Relaxed surfaces of Zn2MgS3 (Cc)

Miller indices refer to the conventional cell with roughly a = 6.7 Å, b = 11.6 Å, c = 6.7 Å, beta = 109.5°. A slab's termination, or an adsorbate's site, needn't be the most stable one. Unless it was free, the lattice is the bulk crystal's, which may come from another functional.

A (010) slab (4 Mg, 12 S and 8 Zn atoms), relaxed in r2SCAN with the first 8 atoms held:
24
Lattice="6.7006 0 0 -2.2223 6.3291 0 0 0 24.1662" pbc="T T F"
Zn 6.7 0 11.114
Mg 2.24 3.153 11.149
S 2.25 5.596 11.111
S -0.044 2.33 11.185
S -1.072 5.503 12.981
Zn 1.129 6.321 13.031
S 3.389 2.339 13.141
Zn 5.59 3.157 13.091
S 0.004 2.358 7.075
S 2.224 5.542 7.201
Zn 1.946 3.34 7.647
Zn 6.427 0.205 7.684
S 3.331 2.314 9.136
Mg -1.095 3.143 9.093
Zn 1.157 6.304 9.116
S -1.08 5.578 9.202
S 2.228 5.474 14.914
S 0.028 2.427 15.009
Mg -2.2 6.313 15.031
Zn 2.274 3.138 15.078
Zn 5.294 3.402 16.506
Mg 3.139 0.152 16.645
S 3.314 2.483 17.04
S -1.201 5.548 17.1

A (010) slab (4 Mg, 12 S and 8 Zn atoms), relaxed in r2SCAN:
24
Lattice="6.7006 0 0 -2.2223 6.3291 0 0 0 24.0423" pbc="T T F"
S 3.355 2.442 7.043
S -1.179 5.509 7.09
Mg 3.16 0.137 7.552
Zn 5.33 3.337 7.618
S 0.091 2.307 9.046
Zn 2.307 3.113 8.989
Zn -2.158 6.273 9.039
S 2.341 5.455 9.216
S 3.366 2.288 10.949
S -1.048 5.559 11.02
Mg -1.045 3.106 11.071
Zn 1.189 6.284 11.104
Zn -2.161 6.284 12.938
Mg 2.306 3.106 12.971
S 2.302 5.559 13.022
S 0.016 2.288 13.093
S -1.009 5.455 14.826
S 3.442 2.307 14.996
Zn 1.192 6.273 15.003
Zn -1.043 3.113 15.053
Zn 1.98 3.337 16.425
Mg 6.51 0.137 16.49
S 0.005 2.442 17
S 2.171 5.509 16.952

A (101) slab (12 Mg, 36 S and 24 Zn atoms), relaxed in r2SCAN with the first 24 atoms held:
72
Lattice="10.9397 0 0 0 11.6426 0 0 0 24.126" pbc="T T F"
S 9.552 6.856 11.037
S 4.082 10.608 11.037
Mg 2.735 0.999 11.091
Zn 8.198 0.964 11.099
S 9.614 2.831 11.092
S 4.144 2.99 11.092
Mg 8.205 4.823 11.091
Zn 2.728 4.858 11.099
Zn 2.733 8.702 11.094
Zn 8.203 8.762 11.094
S 4.068 6.781 11.151
S 9.537 10.682 11.151
S 6.814 1.035 12.975
Zn 5.466 2.941 13.032
Zn 10.936 2.88 13.032
S 1.345 4.787 12.975
Zn 5.46 6.785 13.037
Mg 10.938 6.82 13.029
S 6.877 8.652 13.03
S 1.407 8.812 13.03
Mg 5.468 10.644 13.029
Zn 10.93 10.679 13.037
S 1.331 0.96 13.089
S 6.8 4.861 13.089
S 4.116 6.86 7.045
S 9.586 10.604 7.045
S 4.217 2.829 7.127
S 9.686 2.992 7.127
S 9.632 6.802 7.162
S 4.162 10.662 7.162
Mg 8.456 0.99 7.505
Mg 2.986 4.831 7.505
Zn 3.117 0.948 7.661
Zn 8.587 4.873 7.661
Zn 3.086 8.744 7.668
Zn 8.555 8.72 7.668
S 1.341 1.026 9.09
Zn 5.433 2.889 9.097
Zn 10.903 2.933 9.097
S 6.811 4.795 9.09
Mg 5.436 6.81 9.07
Zn 10.912 6.783 9.1
Zn 5.442 10.681 9.1
Mg 10.905 10.654 9.07
S 6.777 0.967 9.223
S 1.308 4.854 9.223
S 1.377 8.666 9.186
S 6.847 8.797 9.186
S 4.106 2.84 14.936
S 9.576 2.981 14.936
S 4.072 6.855 14.914
S 9.542 10.609 14.914
Mg 8.182 0.982 15.024
Mg 2.713 4.839 15.024
S 9.499 6.783 15.026
Zn 2.692 8.745 15.029
Zn 8.162 8.719 15.029
S 4.029 10.681 15.026
Zn 2.681 0.971 15.061
Zn 8.151 4.851 15.061
Zn 5.81 2.863 16.456
Zn 0.341 2.958 16.456
Zn 0.321 6.761 16.481
Zn 5.79 10.703 16.481
Mg 5.789 6.809 16.579
Mg 0.32 10.655 16.579
S 6.839 0.961 17.049
S 1.429 1.067 17.002
S 6.899 4.754 17.002
S 1.37 4.861 17.049
S 1.471 8.627 16.993
S 6.941 8.837 16.993

A (33-1) slab (12 Mg, 36 S and 24 Zn atoms), relaxed in r2SCAN with the first 24 atoms held:
72
Lattice="6.7184 0 0 -0.0241 18.9667 0 0 0 24.1356" pbc="T T F"
S 4.225 2.359 11.035
S 1.983 18.165 11.045
Zn 4.204 0.015 11.082
Zn 6.416 3.177 11.077
S 6.352 5.525 11.084
Mg 1.933 6.34 11.081
S 1.891 8.767 11.075
Mg 4.217 9.501 11.109
S 4.238 11.928 11.139
Zn 6.456 12.66 11.107
Zn 1.956 15.821 11.089
S 6.478 15.008 11.163
Mg 0.824 0.022 13.018
S 0.783 2.449 13.012
Mg 3.109 3.183 13.046
Zn 5.348 6.342 13.044
Zn 0.848 9.503 13.026
S 0.874 11.847 12.982
Zn 3.072 12.664 13.019
S 3.092 15.008 12.972
Zn 5.283 15.826 13.014
S 5.219 18.173 13.021
S 3.13 5.61 13.076
S 5.369 8.69 13.101
S 4.082 2.482 7.073
S 6.455 5.688 7.13
S 4.193 11.836 7.069
S 6.375 14.977 7.084
S 1.748 18.187 7.122
S 1.951 8.767 7.168
Mg 3.895 0.186 7.557
Mg 6.217 3.375 7.557
Zn 6.135 12.809 7.641
Zn 1.569 16.009 7.647
Zn 1.72 6.585 7.672
Zn 3.952 9.68 7.654
Zn 0.881 -0.001 9.116
Zn 3.123 3.154 9.063
S 3.139 5.517 9.111
Zn 5.354 6.317 9.061
S 5.363 8.662 9.124
Zn 0.84 9.482 9.075
Mg 3.072 12.634 9.072
S 3.007 15.062 9.144
Mg 5.328 15.796 9.12
S 0.908 2.356 9.223
S 0.778 11.824 9.177
S 5.349 18.225 9.206
S 6.486 5.523 14.916
S 2.008 8.67 14.909
S 4.167 11.823 14.924
S 6.414 15.093 14.923
Zn 4.255 0.016 15.046
S 4.255 2.365 15.036
Zn 6.466 3.183 15.015
Zn 1.982 6.318 15.015
Zn 4.222 9.464 15.042
Mg 6.456 12.664 15.033
S 2.002 18.258 15.013
Mg 2.01 15.828 15.051
Zn 2.755 3.355 16.45
Zn 0.549 0.252 16.455
Zn 2.854 12.872 16.471
Zn 5.046 16.055 16.462
Mg 5.02 6.503 16.552
Mg 0.637 9.685 16.609
S 0.769 2.432 16.962
S 2.905 5.531 16.991
S 5.198 8.805 17.031
S 3.137 15.033 17.045
S 5.284 18.238 16.973
S 0.881 11.99 17.055

A (13-3) slab (12 Mg, 36 S and 24 Zn atoms), relaxed in r2SCAN with the first 24 atoms held:
72
Lattice="11.6245 0 0 -3.8727 10.9708 0 0 0 24.1427" pbc="T T F"
S 6.279 10.301 11.032
Mg 0.523 0.729 11.12
Zn 4.372 0.685 11.091
Zn 8.272 0.707 11.108
S -1.496 4.765 11.096
S 2.507 4.787 11.116
S 6.342 4.906 11.096
Mg 0.496 6.174 11.092
Zn 4.391 6.183 11.101
Zn 8.278 6.213 11.121
S -1.376 10.258 11.106
S 2.46 10.364 11.175
S 8.315 2.033 13.042
S 4.345 2.075 12.967
Zn 10.19 3.43 13.027
Zn 2.466 3.453 13.044
S 4.322 7.511 13.031
S 0.536 7.652 13.032
Zn -1.415 8.929 13.037
Mg 6.314 8.919 13.027
S 0.526 2.138 13.111
Mg 6.342 3.474 13.056
S 8.326 7.532 13.052
Zn 2.472 8.958 13.057
S 6.255 4.804 7.048
S -1.373 4.704 7.135
S -1.37 10.195 7.142
S 6.242 10.177 7.127
S 2.45 10.348 7.103
S 2.462 4.759 7.194
Mg 0.491 0.417 7.53
Mg 8.267 5.949 7.533
Zn 4.378 0.345 7.672
Zn 8.259 0.351 7.688
Zn 0.519 5.788 7.669
Zn 4.378 5.842 7.684
Zn 2.453 3.484 9.133
Mg 6.306 3.47 9.066
Zn 10.197 3.48 9.101
S 0.46 7.566 9.1
Zn 6.317 8.948 9.09
Zn -1.426 8.972 9.107
Mg 2.447 8.977 9.105
S 4.319 2.051 9.188
S 8.311 2.072 9.189
S 0.515 2.172 9.163
S 4.424 7.55 9.198
S 8.269 7.642 9.239
S -1.462 4.838 14.905
S -1.488 10.3 14.937
Mg 4.391 0.712 15.032
Zn 8.284 0.742 15.039
S 2.511 4.807 14.953
S 6.339 4.907 15.039
Mg 0.529 6.237 15.047
Zn 4.383 6.222 15.044
Zn 8.289 6.233 15.044
S 2.532 10.303 14.961
S 6.351 10.396 14.995
Zn 0.525 0.771 15.061
Zn 2.502 3.097 16.465
Zn 6.312 3.134 16.483
Zn -1.408 8.597 16.453
Zn 2.456 8.592 16.468
Mg 10.201 3.123 16.57
Mg 6.343 8.633 16.626
S 0.618 1.998 17.02
S 8.175 1.977 16.994
S 4.412 2.08 17.041
S 4.318 7.458 17
S 8.365 7.453 17.01
S 0.521 7.611 17.05
